Relaxed structures from a DFT study of As substituting for Si at the coincidence interface of C54 TiSi2(001) with Ta-terminated WC-type TaN(0001)

They can include metastable forms and reference structures, such as a clean host or a free molecule. Learned potentials proposed many of the starting structures, and made any amorphous part.

A slab (AsN57Si83Ta76Ti42), relaxed in r2SCAN with the first 59 atoms held:
259
Lattice="11.873 4.1324 0 2.3153 12.3972 0 0 0 34.83" pbc="T T F"
N 11.844 4.145 13.745
N 8.96 4.377 13.738
N 6.085 4.59 13.733
N 10.556 6.762 13.746
N 7.686 6.989 13.722
N 4.837 7.207 13.717
N 1.982 7.398 13.747
N 12.201 9.172 13.735
N 6.466 9.595 13.705
N 3.54 9.807 13.711
N 9.671 14.342 13.713
N 4.454 2.196 13.775
N 1.575 2.393 13.783
N 3.201 4.788 13.755
N 9.325 9.377 13.777
N 10.945 11.767 13.788
N 8.063 11.978 13.762
N 5.159 12.203 13.761
N 12.563 14.166 13.763
Ta 7.452 3.585 15.12
Ta 4.952 8.907 15.101
Ta 4.6 3.892 15.247
Ta 1.677 4.059 15.21
Ta 11.893 5.793 15.221
Ta 8.993 6.063 15.205
Ta 6.201 6.26 15.228
Ta 3.402 6.442 15.21
Ta 10.73 8.451 15.205
Ta 7.803 8.623 15.22
Ta 2.095 9.028 15.248
Ta 12.369 10.837 15.216
Ta 6.556 11.261 15.179
Ta 3.634 11.432 15.209
Ta 11.091 13.462 15.218
Ta 8.157 13.649 15.183
Ta 2.965 1.464 15.34
Ta 9.436 11.041 15.331
Ta 12.641 15.888 15.252
Si 10.111 5.504 17.448
Si 2.297 7.098 17.423
Si 11.968 9.564 17.449
Si 7.32 9.838 17.435
Si 5.025 10.939 17.399
Si 9.688 13.972 17.405
Si 5.088 2.686 17.46
Si 5.08 5.472 17.479
Si 7.348 7.04 17.46
Si 12.4 7.008 17.458
Ti 7.539 4.386 17.619
Ti 4.884 8.118 17.614
Si 2.646 9.87 17.597
Si 12.076 15.005 17.581
Ti 2.792 4.176 17.679
Ti 9.619 8.371 17.657
Ti 11.904 12.332 17.666
Ti 2.766 12.532 17.655
Ti 7.364 12.45 17.655
Si 2.771 1.491 17.88
Si 9.625 11.016 17.877
Ta 2.973 1.469 6.51
Ta 7.47 3.642 6.503
Ta 4.588 3.86 6.507
Ta 1.707 4.078 6.51
Ta 11.966 5.819 6.509
Ta 9.086 6.036 6.504
Ta 6.204 6.253 6.501
Ta 3.323 6.47 6.504
Ta 10.701 8.429 6.508
Ta 7.821 8.647 6.503
Ta 4.939 8.864 6.5
Ta 2.058 9.081 6.504
Ta 12.316 10.82 6.508
Ta 9.436 11.039 6.509
Ta 6.555 11.258 6.506
Ta 3.674 11.475 6.506
Ta 11.05 13.43 6.507
Ta 8.169 13.648 6.508
Ta 12.666 15.823 6.506
N 4.471 2.192 7.983
N 1.591 2.411 7.985
N 11.849 4.152 7.981
N 8.969 4.368 7.977
N 6.086 4.585 7.976
N 3.206 4.802 7.981
N 10.585 6.762 7.981
N 7.704 6.979 7.975
N 4.822 7.195 7.974
N 1.941 7.413 7.979
N 12.2 9.153 7.983
N 9.32 9.373 7.981
N 6.439 9.59 7.975
N 3.556 9.807 7.976
N 10.934 11.763 7.983
N 8.055 11.981 7.982
N 5.172 12.2 7.981
N 12.549 14.155 7.979
N 9.668 14.371 7.98
Ta 2.971 1.469 9.411
Ta 7.468 3.642 9.397
Ta 4.586 3.858 9.404
Ta 1.707 4.077 9.408
Ta 11.964 5.819 9.407
Ta 9.084 6.036 9.399
Ta 6.204 6.253 9.395
Ta 3.322 6.469 9.399
Ta 10.7 8.429 9.405
Ta 7.821 8.647 9.398
Ta 4.939 8.864 9.392
Ta 2.058 9.08 9.4
Ta 12.316 10.82 9.406
Ta 9.436 11.039 9.409
Ta 6.554 11.258 9.401
Ta 3.672 11.475 9.401
Ta 11.05 13.429 9.404
Ta 8.168 13.647 9.404
Ta 12.665 15.823 9.402
N 4.823 7.195 10.845
N 6.442 9.592 10.847
N 3.555 9.808 10.849
N 4.466 2.191 10.867
N 1.59 2.409 10.869
N 11.846 4.152 10.86
N 8.968 4.368 10.852
N 6.084 4.584 10.852
N 3.205 4.799 10.859
N 10.582 6.762 10.859
N 7.703 6.98 10.851
N 1.944 7.412 10.858
N 12.2 9.154 10.862
N 9.322 9.376 10.861
N 10.935 11.761 10.864
N 8.057 11.98 10.861
N 5.171 12.204 10.863
N 12.551 14.155 10.859
N 9.668 14.368 10.854
Ta 2.965 1.468 12.335
Ta 7.467 3.639 12.291
Ta 4.583 3.855 12.313
Ta 1.704 4.075 12.317
Ta 11.957 5.819 12.316
Ta 9.082 6.037 12.303
Ta 6.2 6.252 12.294
Ta 3.327 6.464 12.304
Ta 10.699 8.433 12.312
Ta 7.825 8.654 12.299
Ta 4.942 8.866 12.281
Ta 2.059 9.081 12.308
Ta 12.321 10.821 12.314
Ta 9.443 11.039 12.332
Ta 6.557 11.261 12.303
Ta 3.67 11.477 12.304
Ta 11.054 13.424 12.311
Ta 8.168 13.643 12.307
Ta 12.662 15.821 12.311
Ti 3.794 6.248 19.623
Ti 8.614 6.257 19.618
Si 8.684 3.513 19.7
Si 6.184 4.846 19.689
Si 10.973 4.84 19.717
Si 1.404 4.874 19.694
Si 11.002 7.628 19.674
Si 6.231 7.66 19.695
Si 3.727 8.988 19.704
Ti 6.154 10.379 19.701
Si 13.293 11.8 19.719
Ti 8.564 14.519 19.718
Ti 1.46 2.147 19.8
Si 3.915 3.475 19.788
Si 8.488 9.031 19.779
Ti 10.945 10.356 19.795
Si 3.852 11.779 19.791
Si 8.535 11.791 19.839
Si 6.189 13.105 19.837
Si 10.861 13.12 19.799
Ti 13.298 14.518 19.771
Si 8.549 4.878 21.825
Ti 6.202 6.249 21.839
Si 3.854 7.624 21.829
Si 8.612 7.626 21.842
Si 1.456 0.727 21.891
Ti 3.858 2.122 21.932
Si 1.503 3.547 21.891
Si 6.27 3.531 21.87
Si 3.798 4.875 21.852
Ti 1.438 6.249 21.86
Ti 10.966 6.259 21.853
Si 6.129 8.973 21.855
Si 10.894 8.961 21.894
Ti 3.8 10.36 21.876
Ti 8.541 10.373 21.937
Si 6.205 11.744 21.914
Si 10.939 11.776 21.89
Si 8.505 13.149 21.925
Si 13.27 13.123 21.868
Ti 10.913 14.543 21.872
Si 13.317 15.913 21.87
Si 0.307 1.457 23.974
Si 2.613 2.814 24.033
Si 7.364 2.786 24.012
Ti 5.019 4.173 24.01
Ti 9.781 4.197 23.981
Si 2.674 5.573 24.003
Si 7.432 5.569 23.974
Si 4.976 6.929 23.978
Si 9.732 6.936 24.005
Ti 2.613 8.301 23.974
Ti 7.387 8.323 23.98
Ti 12.136 8.317 24.01
Si 5.03 9.7 24.012
Si 9.788 9.683 24.038
Si 12.091 11.049 23.968
Si 2.579 11.069 23.97
Ti 4.973 12.444 24.009
Ti 9.742 12.45 24.025
Si 12.13 13.839 23.961
Si 7.327 11.087 24.072
Si 7.385 13.824 24.076
Si 2.696 1.477 26.088
Si 9.847 5.545 26.123
Si 5.059 5.6 26.107
Si 7.381 6.932 26.101
Si 12.2 6.915 26.126
Si 2.563 6.953 26.127
Si 2.592 9.716 26.085
Si 7.35 9.697 26.136
Si 12.136 9.718 26.117
Si 4.907 11.037 26.147
Ti 12.104 12.443 26.071
Ti 2.614 12.458 26.092
Si 12.093 15.18 26.096
Si 5.02 2.781 26.206
Ti 2.679 4.22 26.209
Ti 7.418 4.197 26.164
Ti 4.978 8.297 26.162
Ti 9.778 8.297 26.234
Si 9.678 11.066 26.152
Si 9.782 13.825 26.17
Ti 7.3 12.46 26.307
Ti 1.642 2.08 28.229
Si 8.758 3.511 28.212
Si 1.307 4.98 28.242
Ti 3.809 6.315 28.21
Ti 8.652 6.263 28.204
Si 6.384 7.542 28.243
Si 3.612 9.053 28.196
Ti 10.897 10.324 28.249
Si 3.692 11.679 28.234
Ti 6.391 2.234 28.29
Si 4.07 3.484 28.324
Si 10.958 4.829 28.274
Si 6.072 5.008 28.253
Si 11.217 7.457 28.286
Si 8.384 9.125 28.262
Ti 6.091 10.316 28.256
Si 8.756 11.821 28.299
Si 13.252 11.794 28.27
Si 11.014 13.032 28.295
Ti 13.252 14.489 28.271
As 5.606 12.657 29.207

A slab (AsN57Si83Ta76Ti42), relaxed in r2SCAN with the first 59 atoms held:
259
Lattice="11.873 4.1324 0 2.3153 12.3972 0 0 0 34.83" pbc="T T F"
N 11.844 4.145 13.745
N 8.96 4.377 13.738
N 6.085 4.59 13.733
N 10.556 6.762 13.746
N 7.686 6.989 13.722
N 4.837 7.207 13.717
N 1.982 7.398 13.747
N 12.201 9.172 13.735
N 6.466 9.595 13.705
N 3.54 9.807 13.711
N 9.671 14.342 13.713
N 4.454 2.196 13.775
N 1.575 2.393 13.783
N 3.201 4.788 13.755
N 9.325 9.377 13.777
N 10.945 11.767 13.788
N 8.063 11.978 13.762
N 5.159 12.203 13.761
N 12.563 14.166 13.763
Ta 7.452 3.585 15.12
Ta 4.952 8.907 15.101
Ta 4.6 3.892 15.247
Ta 1.677 4.059 15.21
Ta 11.893 5.793 15.221
Ta 8.993 6.063 15.205
Ta 6.201 6.26 15.228
Ta 3.402 6.442 15.21
Ta 10.73 8.451 15.205
Ta 7.803 8.623 15.22
Ta 2.095 9.028 15.248
Ta 12.369 10.837 15.216
Ta 6.556 11.261 15.179
Ta 3.634 11.432 15.209
Ta 11.091 13.462 15.218
Ta 8.157 13.649 15.183
Ta 2.965 1.464 15.34
Ta 9.436 11.041 15.331
Ta 12.641 15.888 15.252
Si 10.111 5.504 17.448
Si 2.297 7.098 17.423
Si 11.968 9.564 17.449
Si 7.32 9.838 17.435
Si 5.025 10.939 17.399
Si 9.688 13.972 17.405
Si 5.088 2.686 17.46
Si 5.08 5.472 17.479
Si 7.348 7.04 17.46
Si 12.4 7.008 17.458
Ti 7.539 4.386 17.619
Ti 4.884 8.118 17.614
Si 2.646 9.87 17.597
Si 12.076 15.005 17.581
Ti 2.792 4.176 17.679
Ti 9.619 8.371 17.657
Ti 11.904 12.332 17.666
Ti 2.766 12.532 17.655
Ti 7.364 12.45 17.655
Si 2.771 1.491 17.88
Si 9.625 11.016 17.877
Ta 2.973 1.469 6.51
Ta 7.47 3.642 6.503
Ta 4.588 3.86 6.507
Ta 1.707 4.078 6.51
Ta 11.966 5.819 6.509
Ta 9.086 6.036 6.504
Ta 6.204 6.253 6.501
Ta 3.323 6.47 6.504
Ta 10.701 8.429 6.508
Ta 7.821 8.647 6.503
Ta 4.939 8.864 6.5
Ta 2.058 9.081 6.504
Ta 12.316 10.82 6.508
Ta 9.436 11.039 6.509
Ta 6.555 11.258 6.506
Ta 3.674 11.475 6.505
Ta 11.05 13.43 6.507
Ta 8.169 13.648 6.508
Ta 12.666 15.823 6.506
N 4.471 2.192 7.983
N 1.591 2.411 7.985
N 11.849 4.152 7.981
N 8.969 4.368 7.977
N 6.086 4.585 7.976
N 3.206 4.802 7.981
N 10.585 6.762 7.981
N 7.704 6.979 7.975
N 4.822 7.195 7.974
N 1.941 7.413 7.979
N 12.2 9.153 7.983
N 9.32 9.373 7.981
N 6.439 9.59 7.975
N 3.556 9.807 7.976
N 10.934 11.763 7.983
N 8.055 11.981 7.982
N 5.172 12.2 7.981
N 12.549 14.155 7.979
N 9.668 14.371 7.98
Ta 2.971 1.469 9.411
Ta 7.468 3.642 9.397
Ta 4.586 3.859 9.404
Ta 1.706 4.077 9.408
Ta 11.964 5.819 9.407
Ta 9.084 6.036 9.399
Ta 6.204 6.253 9.395
Ta 3.322 6.469 9.399
Ta 10.7 8.429 9.405
Ta 7.821 8.647 9.398
Ta 4.939 8.864 9.392
Ta 2.058 9.08 9.4
Ta 12.316 10.82 9.406
Ta 9.436 11.039 9.409
Ta 6.554 11.258 9.401
Ta 3.672 11.475 9.401
Ta 11.05 13.429 9.404
Ta 8.168 13.647 9.404
Ta 12.665 15.823 9.402
N 4.823 7.195 10.845
N 6.442 9.592 10.847
N 3.555 9.808 10.849
N 4.466 2.191 10.867
N 1.59 2.409 10.869
N 11.846 4.152 10.86
N 8.968 4.368 10.852
N 6.084 4.584 10.852
N 3.205 4.799 10.859
N 10.582 6.762 10.859
N 7.703 6.98 10.851
N 1.944 7.413 10.858
N 12.2 9.154 10.862
N 9.322 9.376 10.861
N 10.935 11.761 10.864
N 8.057 11.98 10.861
N 5.171 12.204 10.863
N 12.551 14.155 10.859
N 9.668 14.368 10.854
Ta 2.965 1.468 12.335
Ta 7.467 3.639 12.291
Ta 4.583 3.856 12.313
Ta 1.704 4.075 12.317
Ta 11.957 5.819 12.316
Ta 9.082 6.037 12.303
Ta 6.2 6.252 12.294
Ta 3.327 6.464 12.304
Ta 10.699 8.433 12.312
Ta 7.825 8.654 12.299
Ta 4.942 8.866 12.281
Ta 2.059 9.081 12.308
Ta 12.321 10.821 12.314
Ta 9.443 11.039 12.332
Ta 6.557 11.261 12.303
Ta 3.67 11.477 12.304
Ta 11.054 13.424 12.311
Ta 8.168 13.643 12.307
Ta 12.662 15.821 12.311
Ti 3.792 6.249 19.621
Ti 8.613 6.258 19.617
Si 8.683 3.511 19.703
Si 6.183 4.844 19.69
Si 10.971 4.839 19.716
Si 1.405 4.872 19.69
Si 10.999 7.628 19.677
Si 6.229 7.659 19.696
Si 3.728 8.991 19.704
Ti 6.156 10.38 19.705
Si 13.293 11.805 19.718
Ti 8.562 14.52 19.716
Ti 1.458 2.143 19.801
Si 3.915 3.474 19.788
Si 8.492 9.032 19.773
Ti 10.947 10.357 19.794
Si 3.855 11.779 19.794
Si 8.534 11.798 19.832
Si 6.187 13.106 19.84
Si 10.865 13.126 19.804
Ti 13.3 14.52 19.77
Si 3.789 4.878 21.847
Si 8.545 4.878 21.822
Ti 6.196 6.246 21.841
Ti 1.436 6.25 21.85
Si 3.852 7.626 21.824
Si 8.597 7.633 21.836
Si 1.455 0.723 21.9
Ti 3.856 2.123 21.939
Si 1.508 3.542 21.896
Si 6.27 3.526 21.874
Ti 10.97 6.249 21.852
Si 6.131 8.972 21.863
Si 10.896 8.957 21.88
Ti 3.798 10.362 21.88
Ti 8.539 10.38 21.916
Si 6.208 11.745 21.922
Si 10.937 11.776 21.89
Si 13.274 13.125 21.865
Si 8.505 13.151 21.923
Ti 10.911 14.547 21.883
Si 13.322 15.908 21.874
Si 0.31 1.446 24.001
Si 2.598 2.806 24.036
Si 7.356 2.787 24.037
Ti 5.008 4.181 23.994
Ti 9.768 4.185 23.972
Si 2.66 5.567 23.997
Si 7.416 5.554 23.986
Si 4.967 6.936 23.97
Si 9.726 6.923 23.958
Ti 2.624 8.31 23.969
Ti 7.394 8.325 24.006
Ti 12.121 8.311 24.002
Si 5.039 9.711 24.005
Si 9.788 9.724 24.007
Si 2.582 11.08 23.99
Si 12.104 11.058 23.966
Ti 4.981 12.453 24.024
Ti 9.745 12.466 24.023
Si 12.143 13.835 23.96
Si 7.338 11.065 24.076
Si 7.388 13.818 24.078
Si 4.983 5.598 26.1
Si 9.773 5.569 26.094
Si 7.323 6.9 26.119
Si 12.073 6.936 26.132
Si 2.553 6.955 26.111
Ti 9.755 8.279 26.1
Si 2.648 9.7 26.089
Si 12.089 9.743 26.099
Si 9.719 11.035 26.112
Ti 12.119 12.456 26.077
Si 12.12 15.18 26.076
Si 2.684 1.436 26.162
Si 5.005 2.81 26.163
Ti 2.599 4.199 26.208
Ti 7.379 4.187 26.194
Ti 4.998 8.312 26.154
Si 7.458 9.694 26.208
Si 5.003 11.051 26.15
Ti 2.619 12.452 26.167
Si 9.805 13.802 26.236
Ti 7.375 12.446 26.291
Ti 1.382 2.15 28.23
Si 8.753 3.289 28.2
Si 10.797 4.893 28.198
Si 1.186 4.962 28.236
Si 5.975 5.052 28.246
Ti 8.507 6.119 28.237
Ti 3.724 6.281 28.225
Si 3.663 9.013 28.214
Ti 10.843 10.389 28.238
Si 13.296 11.814 28.246
Ti 13.351 14.551 28.228
Ti 6.272 2.196 28.274
Si 3.966 3.488 28.277
Si 10.906 7.562 28.297
Si 6.374 7.662 28.273
Ti 6.222 10.344 28.273
Si 3.91 11.655 28.266
Si 11.087 13.044 28.382
Si 5.875 13.266 28.401
Si 8.73 8.739 28.456
As 7.882 12.215 28.986

A slab (AsN57Si83Ta76Ti42), relaxed in r2SCAN with the first 59 atoms held:
259
Lattice="11.873 4.1324 0 2.3153 12.3972 0 0 0 34.83" pbc="T T F"
N 11.844 4.145 13.745
N 8.96 4.377 13.738
N 6.085 4.59 13.733
N 10.556 6.762 13.746
N 7.686 6.989 13.722
N 4.837 7.207 13.717
N 1.982 7.398 13.747
N 12.201 9.172 13.735
N 6.466 9.595 13.705
N 3.54 9.807 13.711
N 9.671 14.342 13.713
N 4.454 2.196 13.775
N 1.575 2.393 13.783
N 3.201 4.788 13.755
N 9.325 9.377 13.777
N 10.945 11.767 13.788
N 8.063 11.978 13.762
N 5.159 12.203 13.761
N 12.563 14.166 13.763
Ta 7.452 3.585 15.12
Ta 4.952 8.907 15.101
Ta 4.6 3.892 15.247
Ta 1.677 4.059 15.21
Ta 11.893 5.793 15.221
Ta 8.993 6.063 15.205
Ta 6.201 6.26 15.228
Ta 3.402 6.442 15.21
Ta 10.73 8.451 15.205
Ta 7.803 8.623 15.22
Ta 2.095 9.028 15.248
Ta 12.369 10.837 15.216
Ta 6.556 11.261 15.179
Ta 3.634 11.432 15.209
Ta 11.091 13.462 15.218
Ta 8.157 13.649 15.183
Ta 2.965 1.464 15.34
Ta 9.436 11.041 15.331
Ta 12.641 15.888 15.252
Si 10.111 5.504 17.448
Si 2.297 7.098 17.423
Si 11.968 9.564 17.449
Si 7.32 9.838 17.435
Si 5.025 10.939 17.399
Si 9.688 13.972 17.405
Si 5.088 2.686 17.46
Si 5.08 5.472 17.479
Si 7.348 7.04 17.46
Si 12.4 7.008 17.458
Ti 7.539 4.386 17.619
Ti 4.884 8.118 17.614
Si 2.646 9.87 17.597
Si 12.076 15.005 17.581
Ti 2.792 4.176 17.679
Ti 9.619 8.371 17.657
Ti 11.904 12.332 17.666
Ti 2.766 12.532 17.655
Ti 7.364 12.45 17.655
Si 2.771 1.491 17.88
Si 9.625 11.016 17.877
Ta 2.973 1.469 6.51
Ta 7.47 3.642 6.503
Ta 4.588 3.86 6.507
Ta 1.707 4.078 6.51
Ta 11.966 5.819 6.509
Ta 9.086 6.036 6.504
Ta 6.204 6.253 6.501
Ta 3.323 6.47 6.504
Ta 10.701 8.429 6.508
Ta 7.821 8.647 6.503
Ta 4.939 8.864 6.5
Ta 2.058 9.081 6.504
Ta 12.316 10.82 6.508
Ta 9.436 11.039 6.509
Ta 6.555 11.258 6.506
Ta 3.674 11.475 6.506
Ta 11.05 13.43 6.507
Ta 8.169 13.648 6.508
Ta 12.666 15.823 6.506
N 4.471 2.192 7.983
N 1.591 2.411 7.985
N 11.849 4.152 7.981
N 8.969 4.368 7.977
N 6.086 4.585 7.976
N 3.206 4.802 7.981
N 10.585 6.762 7.981
N 7.704 6.979 7.975
N 4.822 7.195 7.974
N 1.941 7.413 7.979
N 12.2 9.153 7.983
N 9.32 9.373 7.981
N 6.439 9.59 7.975
N 3.556 9.807 7.976
N 10.934 11.763 7.983
N 8.055 11.981 7.982
N 5.172 12.2 7.981
N 12.549 14.155 7.979
N 9.668 14.371 7.98
Ta 2.971 1.469 9.411
Ta 7.468 3.642 9.397
Ta 4.586 3.859 9.404
Ta 1.706 4.077 9.408
Ta 11.964 5.819 9.407
Ta 9.084 6.036 9.399
Ta 6.204 6.253 9.395
Ta 3.322 6.469 9.399
Ta 10.7 8.429 9.405
Ta 7.821 8.647 9.398
Ta 4.939 8.864 9.392
Ta 2.058 9.08 9.4
Ta 12.316 10.82 9.406
Ta 9.436 11.039 9.409
Ta 6.554 11.258 9.401
Ta 3.672 11.475 9.401
Ta 11.05 13.429 9.404
Ta 8.168 13.647 9.404
Ta 12.665 15.823 9.402
N 4.823 7.195 10.845
N 6.442 9.592 10.847
N 3.555 9.808 10.849
N 4.466 2.191 10.867
N 1.59 2.409 10.869
N 11.846 4.152 10.86
N 8.968 4.368 10.852
N 6.084 4.584 10.852
N 3.205 4.799 10.859
N 10.582 6.762 10.859
N 7.703 6.98 10.851
N 1.944 7.412 10.858
N 12.2 9.154 10.862
N 9.322 9.376 10.861
N 10.935 11.761 10.864
N 8.057 11.98 10.861
N 5.171 12.204 10.863
N 12.551 14.155 10.859
N 9.668 14.368 10.854
Ta 2.965 1.468 12.335
Ta 7.467 3.639 12.291
Ta 4.583 3.856 12.313
Ta 1.704 4.075 12.317
Ta 11.957 5.819 12.316
Ta 9.082 6.037 12.303
Ta 6.2 6.252 12.294
Ta 3.327 6.464 12.304
Ta 10.699 8.433 12.312
Ta 7.825 8.654 12.299
Ta 4.942 8.866 12.281
Ta 2.059 9.081 12.308
Ta 12.321 10.821 12.314
Ta 9.443 11.039 12.332
Ta 6.557 11.261 12.303
Ta 3.67 11.477 12.304
Ta 11.054 13.424 12.311
Ta 8.168 13.643 12.307
Ta 12.662 15.821 12.311
Ti 3.794 6.25 19.626
Ti 8.613 6.255 19.61
Si 8.683 3.508 19.701
Si 6.182 4.848 19.685
Si 10.969 4.837 19.718
Si 1.407 4.877 19.695
Si 10.999 7.623 19.675
Si 6.228 7.66 19.691
Si 3.727 8.989 19.711
Ti 6.154 10.383 19.701
Si 13.294 11.803 19.725
Ti 8.563 14.522 19.71
Ti 1.46 2.145 19.807
Si 3.917 3.481 19.79
Si 8.491 9.031 19.764
Ti 10.946 10.356 19.793
Si 3.853 11.784 19.801
Si 8.534 11.801 19.828
Si 6.189 13.112 19.84
Si 10.863 13.122 19.801
Ti 13.3 14.517 19.777
Si 8.551 4.88 21.814
Ti 6.193 6.249 21.834
Si 3.845 7.627 21.843
Si 8.604 7.626 21.817
Si 6.122 8.972 21.846
Si 1.45 0.728 21.913
Ti 3.85 2.131 21.939
Si 1.51 3.546 21.909
Si 6.266 3.531 21.86
Si 3.778 4.881 21.857
Ti 10.98 6.248 21.857
Ti 1.437 6.25 21.866
Si 10.909 8.956 21.882
Ti 3.796 10.365 21.888
Ti 8.538 10.379 21.902
Si 6.197 11.746 21.913
Si 10.95 11.777 21.887
Si 13.28 13.118 21.886
Si 8.508 13.158 21.91
Ti 10.921 14.544 21.878
Si 13.328 15.91 21.883
Si 9.726 6.929 23.945
Si 0.315 1.458 24.044
Si 7.359 2.797 23.995
Ti 5.013 4.186 23.994
Ti 9.771 4.197 23.972
Si 2.662 5.574 24.042
Si 7.416 5.562 23.962
Si 4.965 6.918 23.985
Ti 2.616 8.304 24.017
Ti 7.387 8.317 23.96
Ti 12.124 8.304 24.021
Si 5.037 9.693 23.995
Si 9.787 9.704 23.971
Si 12.102 11.044 24.002
Si 2.582 11.087 24.013
Si 7.34 11.068 24.035
Ti 4.987 12.457 24.026
Ti 9.747 12.457 24.003
Si 12.141 13.84 23.976
Si 2.6 2.825 24.065
Si 7.386 13.832 24.05
Si 5.003 5.583 26.128
Si 9.756 5.59 26.074
Si 7.345 6.929 26.077
Ti 9.754 8.308 26.077
Si 2.666 9.731 26.131
Si 7.446 9.671 26.123
Si 12.149 9.735 26.104
Si 5.019 11.034 26.123
Si 9.777 11.023 26.105
Ti 12.114 12.485 26.108
Si 9.799 13.834 26.13
Si 12.095 15.202 26.097
Si 2.679 1.443 26.172
Si 5.001 2.817 26.151
Ti 7.382 4.189 26.155
Si 2.546 6.938 26.196
Si 12.07 6.967 26.232
Ti 4.996 8.315 26.159
Ti 7.398 12.44 26.229
Ti 2.622 12.453 26.205
Ti 2.624 4.195 26.28
Si 8.744 3.479 28.202
Si 6.085 4.975 28.249
Si 10.797 5.081 28.2
Ti 8.519 6.214 28.223
Si 6.35 7.62 28.206
Ti 6.278 10.351 28.235
Ti 11.037 10.374 28.234
Si 8.822 11.67 28.246
Ti 8.608 14.488 28.222
Ti 13.353 14.647 28.241
Ti 1.409 2.055 28.277
Ti 3.782 6.288 28.26
Si 8.587 8.949 28.258
Si 3.605 8.961 28.284
Si 4.017 11.574 28.266
Si 6.015 13.156 28.286
Si 10.952 13.21 28.301
Si 4.117 3.373 28.389
Si 10.78 7.718 28.384
Si 13.121 12.037 28.477
As 2.115 4.436 28.974
